Relaxed structures: P-4m2 HgCdTe2(100) [zincblende (110)] on Cc Cu2GeSe3(010)

3 cells of HgCdTe2(100) on 2 of Cu2GeSe3(010), with [011] along [101]; the film is strained by −2.0% and −2.4% in the plane and +2.3% along its normal. The learned potential PET-MAD placed the film on the substrate, for up to three pairs of terminations. DFT then relaxed up to 6 Å on each side of the interface, with the rest of the substrate held and the rest of the film rigid, and the same atoms of each slab alone.

The interface (15 Cd, 32 Cu, 16 Ge, 15 Hg, 48 Se and 30 Te atoms), relaxed in r2SCAN+rVV10:
156
Lattice="-4.5255 6.4211 0 -8.9833 -6.4211 0 0 0 60.48" pbc="T T F"
Se -9.167 0.842 7.449
Se -2.412 0.841 7.449
Se -6.918 -2.438 7.543
Se -4.689 3.983 7.543
Ge -4.931 -3.416 8.214
Ge -2.702 3.005 8.214
Cu -7.264 -0.235 8.341
Cu -0.509 -0.234 8.341
Cu -10.108 0.118 9.543
Cu -3.354 0.118 9.543
Cu -7.948 -3.128 9.62
Cu -5.719 3.293 9.62
Se -7.903 -5.548 9.688
Se -10.214 -2.309 9.651
Se -3.46 -2.309 9.651
Se -5.674 0.874 9.688
Cu -4.514 -3.216 11.614
Se -6.797 -2.346 11.613
Ge -6.862 0.155 11.589
Ge -0.108 0.155 11.589
Se -9.137 0.816 11.628
Se -2.382 0.816 11.628
Cu -2.285 3.204 11.614
Se -4.568 4.075 11.613
Se -7.89 -5.561 13.618
Ge -7.999 -3.069 13.642
Se -10.265 -2.385 13.616
Se -3.511 -2.385 13.616
Cu -10.145 0 13.626
Cu -3.391 0 13.626
Se -5.661 0.86 13.618
Ge -5.77 3.352 13.642
Cu -6.842 0.034 15.532
Cu -0.087 0.034 15.532
Cu -4.579 -3.177 15.6
Se -6.814 -2.346 15.56
Se -9.077 0.865 15.572
Se -2.323 0.865 15.572
Cu -2.35 3.244 15.6
Se -4.586 4.075 15.56
Se -8.003 -5.595 17.515
Cu -7.882 -3.21 17.506
Se -10.152 -2.351 17.514
Se -3.398 -2.351 17.514
Ge -10.262 0.141 17.489
Ge -3.507 0.141 17.489
Se -5.774 0.826 17.515
Cu -5.654 3.211 17.506
Ge -4.622 -3.069 19.534
Se -6.888 -2.385 19.508
Cu -6.768 0 19.517
Cu -0.014 0 19.517
Se -9.038 0.86 19.509
Se -2.284 0.86 19.509
Ge -2.393 3.352 19.534
Se -4.659 4.036 19.508
Cu -10.219 0.034 21.424
Cu -3.464 0.034 21.424
Se -7.929 -5.556 21.463
Cu -7.956 -3.177 21.491
Se -10.192 -2.346 21.451
Se -3.437 -2.346 21.451
Se -5.7 0.865 21.463
Cu -5.727 3.244 21.491
Cu -4.505 -3.21 23.397
Se -6.775 -2.351 23.406
Ge -6.884 0.141 23.381
Ge -0.13 0.141 23.381
Se -9.151 0.826 23.407
Se -2.397 0.826 23.407
Cu -2.276 3.211 23.397
Se -4.546 4.07 23.406
Se -7.87 -5.59 25.41
Ge -7.964 -3.083 25.436
Se -10.223 -2.366 25.362
Se -3.533 -2.403 25.442
Cu -10.134 0.012 25.412
Cu -3.457 -0.029 25.367
Se -5.69 0.835 25.427
Ge -5.769 3.329 25.41
Cu -0.165 -0.038 27.245
Cu -11.209 -3.238 27.318
Se -2.357 0.819 27.281
Se -4.489 4.003 27.26
Cu -4.614 -3.271 27.382
Se -6.804 -2.301 27.369
Cu -6.836 0.152 27.443
Se -9.147 0.773 27.436
Cu -5.81 2.522 28.566
Cu -8.182 -3.297 29.01
Se -7.668 3.928 29.148
Se -10.267 -2.215 29.208
Se -8.11 -5.7 29.274
Se -5.471 0.388 29.447
Ge -2.946 0.065 29.517
Ge -10.241 0.267 29.53
Te -6.959 -2.725 31.419
Cd -5.016 2.013 31.477
Te -2.45 3.278 31.572
Cd -8.963 -4.669 31.684
Cd -9.573 1.648 31.691
Te -7.382 3.48 31.771
Hg -11.437 -1.498 33.856
Hg -6.959 -1.504 33.874
Te -4.883 0.469 33.886
Te -9.249 0.214 34.048
Te -0.2 0.207 33.988
Hg -2.641 -1.129 34.098
Cd -9.282 -4.571 36.299
Te -7.032 -2.911 36.3
Cd -9.304 1.85 36.299
Cd -4.801 1.85 36.299
Te -7.054 3.51 36.3
Te -2.551 3.51 36.3
Hg -11.544 -1.365 38.657
Hg -7.041 -1.365 38.657
Hg -2.538 -1.365 38.657
Te -9.294 0.317 38.656
Te -4.791 0.317 38.656
Te -0.288 0.317 38.656
Cd -9.282 -4.571 41.013
Te -7.032 -2.911 41.014
Cd -9.304 1.85 41.013
Cd -4.801 1.85 41.013
Te -7.054 3.51 41.014
Te -2.551 3.51 41.014
Hg -11.544 -1.365 43.37
Hg -7.041 -1.365 43.37
Hg -2.538 -1.365 43.37
Te -9.294 0.317 43.369
Te -4.791 0.317 43.369
Te -0.288 0.317 43.369
Cd -9.282 -4.571 45.726
Te -7.032 -2.911 45.727
Cd -9.304 1.85 45.726
Cd -4.801 1.85 45.726
Te -7.054 3.51 45.727
Te -2.551 3.51 45.727
Hg -11.544 -1.365 48.084
Hg -7.041 -1.365 48.084
Hg -2.538 -1.365 48.084
Te -9.294 0.317 48.083
Te -4.791 0.317 48.083
Te -0.288 0.317 48.083
Te -7.034 -2.982 50.392
Te -7.056 3.439 50.392
Te -2.554 3.439 50.392
Cd -9.284 -4.672 50.527
Cd -9.306 1.749 50.527
Cd -4.803 1.749 50.527
Hg -11.55 -0.894 52.188
Hg -7.047 -0.894 52.188
Hg -2.544 -0.894 52.188
Te -9.273 -5.947 53.036
Te -9.296 0.474 53.036
Te -4.793 0.474 53.036

The strained slab of P-4m2 HgCdTe2(100) [zincblende (110)] alone (15 Cd, 15 Hg and 30 Te atoms), relaxed in r2SCAN+rVV10:
60
Lattice="-4.5255 6.4211 0 -8.9833 -6.4211 0 0 0 35.84" pbc="T T F"
Te -11.494 -2.807 7.077
Te -6.992 -2.807 7.078
Te -7.014 3.614 7.077
Cd -9.244 -4.153 7.943
Cd -9.266 2.269 7.942
Cd -4.763 2.268 7.942
Hg -11.492 -1.537 9.556
Hg -6.99 -1.537 9.556
Hg -2.486 -1.537 9.555
Te -9.244 0.202 9.758
Te -4.741 0.202 9.758
Te -0.238 0.201 9.758
Cd -9.234 -4.597 12.037
Te -6.984 -2.937 12.038
Cd -9.257 1.824 12.037
Cd -4.754 1.824 12.037
Te -7.007 3.484 12.038
Te -2.504 3.484 12.038
Hg -11.496 -1.391 14.395
Hg -6.994 -1.391 14.395
Hg -2.491 -1.391 14.395
Te -9.246 0.291 14.394
Te -4.743 0.291 14.394
Te -0.24 0.291 14.394
Cd -9.234 -4.597 16.75
Te -6.984 -2.937 16.751
Cd -9.257 1.824 16.75
Cd -4.754 1.824 16.75
Te -7.007 3.484 16.751
Te -2.504 3.484 16.751
Hg -11.496 -1.391 19.108
Hg -6.994 -1.391 19.108
Hg -2.491 -1.391 19.108
Te -9.246 0.291 19.107
Te -4.743 0.291 19.107
Te -0.24 0.291 19.107
Cd -9.234 -4.597 21.464
Te -6.984 -2.937 21.465
Cd -9.257 1.824 21.464
Cd -4.754 1.824 21.464
Te -7.007 3.484 21.465
Te -2.504 3.484 21.465
Hg -11.496 -1.391 23.821
Hg -6.994 -1.391 23.821
Hg -2.491 -1.391 23.821
Te -9.246 0.291 23.82
Te -4.743 0.291 23.82
Te -0.24 0.291 23.82
Te -6.987 -3.008 26.13
Te -7.009 3.413 26.13
Te -2.506 3.413 26.13
Cd -9.236 -4.698 26.265
Cd -9.259 1.723 26.265
Cd -4.756 1.723 26.265
Hg -11.503 -0.921 27.926
Hg -7 -0.92 27.926
Hg -2.497 -0.92 27.926
Te -9.226 -5.973 28.774
Te -9.249 0.448 28.774
Te -4.746 0.448 28.774

The interface (15 Cd, 32 Cu, 16 Ge, 15 Hg, 48 Se and 30 Te atoms), relaxed in r2SCAN+rVV10:
156
Lattice="-4.5255 6.4211 0 -8.9833 -6.4211 0 0 0 60.48" pbc="T T F"
Se -9.167 0.842 7.411
Se -2.412 0.841 7.411
Se -6.918 -2.438 7.506
Se -4.689 3.983 7.506
Ge -4.931 -3.416 8.176
Ge -2.702 3.005 8.176
Cu -7.264 -0.235 8.303
Cu -0.509 -0.234 8.303
Cu -10.108 0.118 9.505
Cu -3.354 0.118 9.505
Cu -7.948 -3.128 9.582
Se -10.214 -2.309 9.614
Se -3.46 -2.309 9.614
Cu -5.719 3.293 9.582
Se -7.903 -5.548 9.65
Se -5.674 0.874 9.65
Cu -4.514 -3.216 11.577
Se -6.797 -2.346 11.576
Ge -6.862 0.155 11.551
Ge -0.108 0.155 11.551
Se -9.137 0.816 11.591
Se -2.382 0.816 11.591
Cu -2.285 3.204 11.577
Se -4.568 4.075 11.576
Se -7.89 -5.561 13.58
Ge -7.999 -3.069 13.605
Se -10.265 -2.385 13.579
Se -3.511 -2.385 13.579
Cu -10.145 0 13.588
Cu -3.391 0 13.588
Se -5.661 0.86 13.58
Ge -5.77 3.352 13.605
Se -6.814 -2.346 15.522
Cu -6.842 0.034 15.495
Cu -0.087 0.034 15.495
Se -9.077 0.865 15.535
Se -2.323 0.865 15.535
Se -4.586 4.075 15.522
Cu -4.579 -3.177 15.562
Cu -2.35 3.244 15.562
Se -8.003 -5.595 17.478
Cu -7.882 -3.21 17.469
Se -10.152 -2.351 17.477
Se -3.398 -2.351 17.477
Ge -10.262 0.141 17.452
Ge -3.507 0.141 17.452
Se -5.774 0.826 17.478
Cu -5.654 3.211 17.469
Ge -4.622 -3.069 19.496
Se -6.888 -2.385 19.47
Cu -6.768 0 19.48
Cu -0.014 0 19.48
Se -9.038 0.86 19.472
Se -2.284 0.86 19.472
Ge -2.393 3.352 19.496
Se -4.659 4.036 19.47
Se -7.929 -5.556 21.426
Se -10.192 -2.346 21.414
Se -3.437 -2.346 21.414
Cu -10.219 0.034 21.386
Cu -3.464 0.034 21.386
Se -5.7 0.865 21.426
Cu -7.956 -3.177 21.454
Cu -5.727 3.244 21.454
Ge -6.884 0.141 23.343
Ge -0.13 0.141 23.343
Cu -4.505 -3.21 23.36
Se -6.775 -2.351 23.368
Se -9.151 0.826 23.369
Se -2.397 0.826 23.369
Cu -2.276 3.211 23.36
Se -4.546 4.07 23.368
Se -3.458 -2.342 25.303
Cu -10.204 -0.03 25.326
Se -5.636 0.849 25.325
Se -7.926 -5.604 25.402
Ge -8.011 -3.109 25.384
Se -10.287 -2.398 25.391
Cu -3.345 0.04 25.419
Ge -5.726 3.355 25.437
Cu -7.035 -0.022 27.046
Cu -4.552 -3.207 27.211
Se -6.777 -2.361 27.275
Se -9.195 0.848 27.28
Se -2.272 0.93 27.343
Cu -0.058 0.033 27.426
Se -4.582 4.07 27.418
Cu -11.286 -3.109 27.463
Se -5.922 0.71 28.957
Se -3.598 -2.263 29.141
Ge -3.641 0.098 29.118
Cu -6.003 3.106 29.138
Cu -7.799 -3.367 29.161
Se -9.952 -2.305 29.294
Se -12.418 0.667 29.421
Ge -10.039 0.251 29.492
Te -6.288 -2.788 31.369
Hg -8.721 1.585 31.385
Hg -3.572 0.9 31.524
Te -10.826 -3.131 31.663
Te -6.112 2.734 31.686
Hg -8.268 -4.434 32.245
Cd -6.346 4.543 33.766
Cd -6.331 -1.605 33.923
Te -8.52 0.15 33.919
Cd -10.733 -1.468 34.036
Te -13.14 -0.053 34.029
Te -3.947 -0.09 34.073
Hg -8.49 -4.82 36.306
Te -10.742 -3.138 36.305
Te -6.239 -3.138 36.305
Hg -8.512 1.601 36.306
Hg -4.009 1.601 36.306
Te -6.262 3.283 36.305
Cd -10.753 -1.605 38.662
Cd -6.25 -1.605 38.662
Te -13.006 0.055 38.663
Te -8.503 0.055 38.663
Te -4 0.055 38.663
Cd -6.273 4.816 38.662
Hg -8.49 -4.82 41.02
Te -10.742 -3.138 41.019
Te -6.239 -3.138 41.019
Hg -8.512 1.601 41.02
Hg -4.009 1.601 41.02
Te -6.262 3.283 41.019
Cd -10.753 -1.605 43.375
Cd -6.25 -1.605 43.375
Te -13.006 0.055 43.376
Te -8.503 0.055 43.376
Te -4 0.055 43.376
Cd -6.273 4.816 43.375
Hg -8.49 -4.82 45.733
Te -10.742 -3.138 45.732
Te -6.239 -3.138 45.732
Hg -8.512 1.601 45.733
Hg -4.009 1.601 45.733
Te -6.262 3.283 45.732
Cd -10.753 -1.605 48.089
Cd -6.25 -1.605 48.089
Te -13.006 0.055 48.09
Te -8.503 0.055 48.09
Te -4 0.055 48.09
Cd -6.273 4.816 48.089
Te -10.742 -3.219 50.377
Te -6.239 -3.218 50.377
Te -6.262 3.203 50.377
Hg -8.49 -4.964 50.568
Hg -8.512 1.457 50.568
Hg -4.01 1.458 50.568
Cd -10.76 -1.157 52.204
Cd -6.257 -1.157 52.204
Cd -1.754 -1.157 52.204
Te -13.012 0.215 53.063
Te -8.509 0.215 53.063
Te -4.006 0.215 53.063

The strained slab of P-4m2 HgCdTe2(100) [zincblende (110)] alone (15 Cd, 15 Hg and 30 Te atoms), relaxed in r2SCAN+rVV10:
60
Lattice="-4.5255 6.4211 0 -8.9833 -6.4211 0 0 0 35.84" pbc="T T F"
Te -10.734 -3.018 7.084
Te -6.231 -3.018 7.085
Te -6.253 3.403 7.084
Hg -8.483 -4.356 7.942
Hg -8.506 2.065 7.941
Hg -4.003 2.065 7.941
Cd -10.74 -1.715 9.56
Cd -6.237 -1.714 9.561
Cd -6.26 4.706 9.56
Te -12.992 -0.028 9.729
Te -8.489 -0.027 9.729
Te -3.986 -0.027 9.729
Hg -8.477 -4.826 12.017
Te -10.729 -3.144 12.016
Te -6.226 -3.144 12.016
Hg -8.499 1.596 12.017
Hg -3.996 1.595 12.017
Te -6.249 3.277 12.016
Cd -10.74 -1.611 14.373
Cd -6.237 -1.611 14.373
Te -12.993 0.049 14.374
Te -8.49 0.049 14.374
Te -3.987 0.049 14.374
Cd -6.26 4.811 14.373
Hg -8.477 -4.826 16.73
Te -10.729 -3.144 16.729
Te -6.226 -3.144 16.729
Hg -8.499 1.596 16.73
Hg -3.996 1.595 16.73
Te -6.249 3.277 16.729
Cd -10.74 -1.611 19.086
Cd -6.237 -1.611 19.086
Te -12.993 0.049 19.087
Te -8.49 0.049 19.087
Te -3.987 0.049 19.087
Cd -6.26 4.811 19.086
Hg -8.477 -4.826 21.444
Te -10.729 -3.144 21.443
Te -6.226 -3.144 21.443
Hg -8.499 1.596 21.444
Hg -3.996 1.595 21.444
Te -6.249 3.277 21.443
Cd -10.74 -1.611 23.799
Cd -6.237 -1.611 23.799
Te -12.993 0.049 23.8
Te -8.49 0.049 23.8
Te -3.987 0.049 23.8
Cd -6.26 4.811 23.799
Te -10.729 -3.224 26.087
Te -6.226 -3.224 26.087
Te -6.249 3.197 26.087
Hg -8.477 -4.969 26.279
Hg -8.5 1.452 26.279
Hg -3.997 1.452 26.279
Cd -10.747 -1.163 27.915
Cd -6.245 -1.163 27.915
Cd -1.742 -1.163 27.915
Te -12.999 0.209 28.773
Te -8.496 0.209 28.773
Te -3.993 0.209 28.773
